Relaxed structures: Fm-3m NbC(100) on Fm-3m TiN(100)

8 cells of NbC(100) on 9 of TiN(100), with [010] along [011]; the film is strained by +0.3% and +0.3% in the plane and +0.1% along its normal. The learned potential PET-MAD placed the film on the substrate, for up to three pairs of terminations. DFT then relaxed up to 6 Å on each side of the interface, with the rest of the substrate held and the rest of the film rigid, and the same atoms of each slab alone.

The interface (48 C, 54 N, 48 Nb and 54 Ti atoms), relaxed in r2SCAN+rVV10:
204
Lattice="8.9787 0 0 0 8.9787 0 0 0 38.4" pbc="T T F"
N 0.001 0 6.921
N 2.994 0 6.921
N 5.987 0 6.921
N 0.001 2.993 6.921
N 2.994 2.993 6.921
N 5.987 2.993 6.921
N 0.001 5.985 6.921
N 2.994 5.985 6.921
N 5.987 5.985 6.921
Ti 1.496 1.494 7.104
Ti 4.489 1.494 7.104
Ti 7.482 1.494 7.104
Ti 1.496 4.487 7.104
Ti 4.489 4.487 7.104
Ti 7.482 4.487 7.104
Ti 1.496 7.48 7.104
Ti 4.489 7.48 7.104
Ti 7.482 7.48 7.104
N 1.496 1.495 9.085
N 4.489 1.495 9.085
N 7.482 1.495 9.085
Ti 2.991 2.991 9.105
Ti 5.984 2.991 9.105
Ti 8.976 2.991 9.105
N 1.496 4.488 9.085
N 4.489 4.488 9.085
N 7.482 4.488 9.085
Ti 2.991 5.984 9.105
Ti 5.984 5.984 9.105
Ti 8.976 5.984 9.105
N 1.496 7.481 9.085
N 4.489 7.481 9.085
N 7.482 7.481 9.085
Ti 2.991 8.977 9.105
Ti 5.984 8.977 9.105
Ti 8.976 8.977 9.105
Ti 1.494 1.496 11.185
Ti 4.487 1.496 11.185
Ti 7.48 1.496 11.185
N -0.001 2.992 11.214
N 2.992 2.992 11.214
N 5.985 2.992 11.214
Ti 1.494 4.489 11.185
Ti 4.487 4.489 11.185
Ti 7.48 4.489 11.185
N -0.001 5.984 11.214
N 2.992 5.984 11.214
N 5.985 5.984 11.214
Ti 1.494 7.482 11.185
Ti 4.487 7.482 11.185
Ti 7.48 7.482 11.185
N -0.001 8.977 11.214
N 2.992 8.977 11.214
N 5.985 8.977 11.214
Ti 2.99 0.005 13.305
N 1.491 1.496 13.284
N 4.491 1.496 13.285
N 7.48 1.497 13.288
Ti 0 2.992 13.316
Ti 2.99 2.986 13.294
Ti 5.983 2.993 13.318
N 1.497 4.492 13.284
N 4.485 4.492 13.284
N 7.48 4.485 13.284
Ti 2.991 5.985 13.324
Ti 5.99 5.987 13.298
Ti 8.971 5.987 13.303
N 1.498 7.478 13.285
N 4.484 7.479 13.285
N 7.48 7.485 13.284
Ti 5.984 8.977 13.315
Ti 8.977 8.977 13.314
N 5.987 0.006 15.431
N 8.972 0.005 15.432
Ti 1.54 1.503 15.4
Ti 4.438 1.502 15.399
Ti 7.482 1.492 15.37
N 5.989 2.988 15.428
N 8.97 2.989 15.43
Ti 1.48 4.462 15.391
Ti 4.504 4.467 15.392
Ti 7.478 4.539 15.398
N 0.012 5.985 15.446
N 2.99 5.987 15.414
N 5.969 5.985 15.449
Ti 7.477 7.438 15.399
Ti 1.47 7.503 15.389
Ti 4.515 7.498 15.39
N 2.991 8.965 15.445
N 2.991 3.007 15.451
Ti 5.997 0.017 17.436
Ti 8.964 0.014 17.438
N 1.502 1.498 17.446
Ti 6.003 2.975 17.428
Ti 8.957 2.978 17.432
Ti 2.989 5.99 17.378
N 7.479 7.474 17.441
N 4.479 1.498 17.454
N 1.475 4.471 17.521
N 4.504 4.473 17.513
N 7.479 4.498 17.459
Ti 0.049 5.984 17.528
N 1.471 7.505 17.543
N 4.508 7.503 17.533
Ti 2.991 8.928 17.518
Ti 2.992 3.048 17.576
Ti 5.931 5.983 17.554
N 7.483 1.489 17.671
C 0.788 1.398 20.147
C 5.274 1.397 20.144
Nb 7.517 1.412 20.086
C 3.03 3.617 20.052
C 7.523 3.651 20.142
C 0.757 5.895 20.08
C 5.307 5.896 20.065
C 7.523 8.137 20.149
C 3.03 8.166 20.087
Nb 3.033 1.401 20.326
Nb 0.808 3.671 20.279
Nb 5.254 3.67 20.287
Nb 3.034 5.886 20.322
Nb 7.522 5.89 20.324
Nb 0.81 8.114 20.259
Nb 5.253 8.115 20.269
C 7.521 1.403 22.332
Nb 0.684 1.402 22.381
C 3.031 1.401 22.383
Nb 5.38 1.402 22.384
Nb 7.521 3.544 22.386
C 0.78 3.64 22.371
C 5.283 3.64 22.372
Nb 3.032 3.721 22.424
Nb 0.861 5.892 22.42
C 3.032 5.893 22.381
Nb 5.202 5.892 22.422
C 7.522 5.894 22.382
C 0.78 8.143 22.369
Nb 3.032 8.063 22.419
C 5.283 8.143 22.37
Nb 7.521 8.24 22.379
C 0.797 1.403 24.629
Nb 3.032 1.402 24.565
C 5.268 1.403 24.629
Nb 7.523 1.401 24.602
C 3.03 3.638 24.626
Nb 5.273 3.65 24.573
Nb 0.787 3.651 24.574
C 7.521 3.657 24.629
C 0.778 5.894 24.627
Nb 3.033 5.891 24.578
C 5.286 5.894 24.626
Nb 7.523 5.892 24.565
Nb 0.788 8.135 24.577
C 3.031 8.146 24.627
Nb 5.273 8.137 24.576
C 7.521 8.127 24.63
Nb 0.788 1.403 26.867
C 3.032 1.403 26.867
Nb 5.277 1.403 26.867
C 7.522 1.403 26.867
C 0.788 3.647 26.867
Nb 3.032 3.647 26.867
C 5.277 3.647 26.867
Nb 7.522 3.647 26.867
Nb 0.788 5.892 26.867
C 3.032 5.892 26.867
Nb 5.277 5.892 26.867
C 7.522 5.892 26.867
C 0.788 8.137 26.867
Nb 3.032 8.137 26.867
C 5.277 8.137 26.867
Nb 7.522 8.137 26.867
C 0.786 1.403 29.117
Nb 3.031 1.403 29.061
C 5.275 1.403 29.117
Nb 7.52 1.403 29.061
Nb 0.786 3.648 29.061
C 3.03 3.647 29.117
Nb 5.276 3.648 29.061
C 7.52 3.647 29.117
C 0.786 5.892 29.117
Nb 3.031 5.892 29.061
C 5.275 5.892 29.117
Nb 7.52 5.892 29.061
Nb 0.786 8.137 29.061
C 3.03 8.137 29.117
Nb 5.276 8.137 29.061
C 7.52 8.137 29.117
Nb 0.786 1.405 31.18
Nb 5.276 1.405 31.18
Nb 3.031 3.649 31.18
Nb 7.52 3.649 31.18
Nb 0.786 5.894 31.18
Nb 5.276 5.894 31.18
Nb 3.031 8.139 31.18
Nb 7.52 8.139 31.18
C 3.032 1.402 31.394
C 7.521 1.402 31.394
C 0.787 3.647 31.394
C 5.277 3.647 31.394
C 3.032 5.892 31.394
C 7.521 5.892 31.394
C 0.787 8.136 31.394
C 5.277 8.136 31.394

The strained slab of Fm-3m NbC(100) alone (48 C and 48 Nb atoms), relaxed in r2SCAN+rVV10:
96
Lattice="8.9787 0 0 0 8.9787 0 0 0 25.6" pbc="T T F"
C 0.789 1.42 7.162
C 5.278 1.42 7.162
C 3.034 3.664 7.163
C 7.523 3.664 7.162
C 0.789 5.909 7.162
C 5.278 5.909 7.162
C 3.034 8.154 7.162
C 7.523 8.154 7.162
Nb 3.034 1.42 7.34
Nb 7.523 1.42 7.339
Nb 0.788 3.665 7.339
Nb 5.278 3.665 7.34
Nb 3.033 5.91 7.339
Nb 7.523 5.91 7.34
Nb 0.789 8.154 7.34
Nb 5.278 8.154 7.339
C 3.034 1.42 9.412
C 7.523 1.42 9.412
C 0.789 3.665 9.412
C 5.278 3.665 9.412
C 3.034 5.909 9.412
C 7.523 5.909 9.412
C 0.789 8.154 9.412
C 5.278 8.154 9.412
Nb 0.788 1.42 9.472
Nb 5.279 1.419 9.472
Nb 3.033 3.665 9.471
Nb 7.524 3.664 9.472
Nb 0.789 5.909 9.472
Nb 5.278 5.91 9.472
Nb 3.034 8.154 9.472
Nb 7.522 8.155 9.472
Nb 3.034 1.418 11.638
Nb 7.522 1.418 11.639
Nb 0.79 3.668 11.639
Nb 5.279 3.667 11.638
Nb 3.033 5.907 11.639
Nb 7.523 5.907 11.638
Nb 0.79 8.156 11.638
Nb 5.279 8.157 11.639
C 0.789 1.419 11.693
C 5.279 1.419 11.693
C 3.034 3.665 11.693
C 7.523 3.665 11.693
C 0.789 5.908 11.693
C 5.279 5.908 11.693
C 3.034 8.155 11.693
C 7.523 8.154 11.693
Nb 0.789 1.42 13.928
C 3.034 1.42 13.928
Nb 5.279 1.42 13.928
C 7.523 1.42 13.928
C 0.789 3.664 13.928
Nb 3.034 3.664 13.928
C 5.279 3.664 13.928
Nb 7.523 3.664 13.928
Nb 0.789 5.909 13.928
C 3.034 5.909 13.928
Nb 5.279 5.909 13.928
C 7.523 5.909 13.928
C 0.789 8.154 13.928
Nb 3.034 8.154 13.928
C 5.279 8.154 13.928
Nb 7.523 8.154 13.928
Nb 3.033 1.42 16.122
Nb 7.522 1.42 16.122
Nb 0.788 3.665 16.122
Nb 5.277 3.665 16.122
Nb 3.033 5.909 16.122
Nb 7.522 5.909 16.122
Nb 0.788 8.154 16.122
Nb 5.277 8.154 16.122
C 0.787 1.42 16.178
C 5.277 1.42 16.178
C 3.032 3.664 16.178
C 7.521 3.664 16.178
C 0.787 5.909 16.178
C 5.277 5.909 16.178
C 3.032 8.154 16.178
C 7.521 8.154 16.178
Nb 0.788 1.422 18.24
Nb 5.277 1.422 18.24
Nb 3.033 3.667 18.24
Nb 7.522 3.667 18.24
Nb 0.788 5.911 18.24
Nb 5.277 5.911 18.24
Nb 3.033 8.156 18.24
Nb 7.522 8.156 18.24
C 3.034 1.419 18.454
C 7.523 1.419 18.454
C 0.789 3.664 18.454
C 5.278 3.664 18.454
C 3.034 5.909 18.454
C 7.523 5.909 18.454
C 0.789 8.153 18.454
C 5.278 8.153 18.454
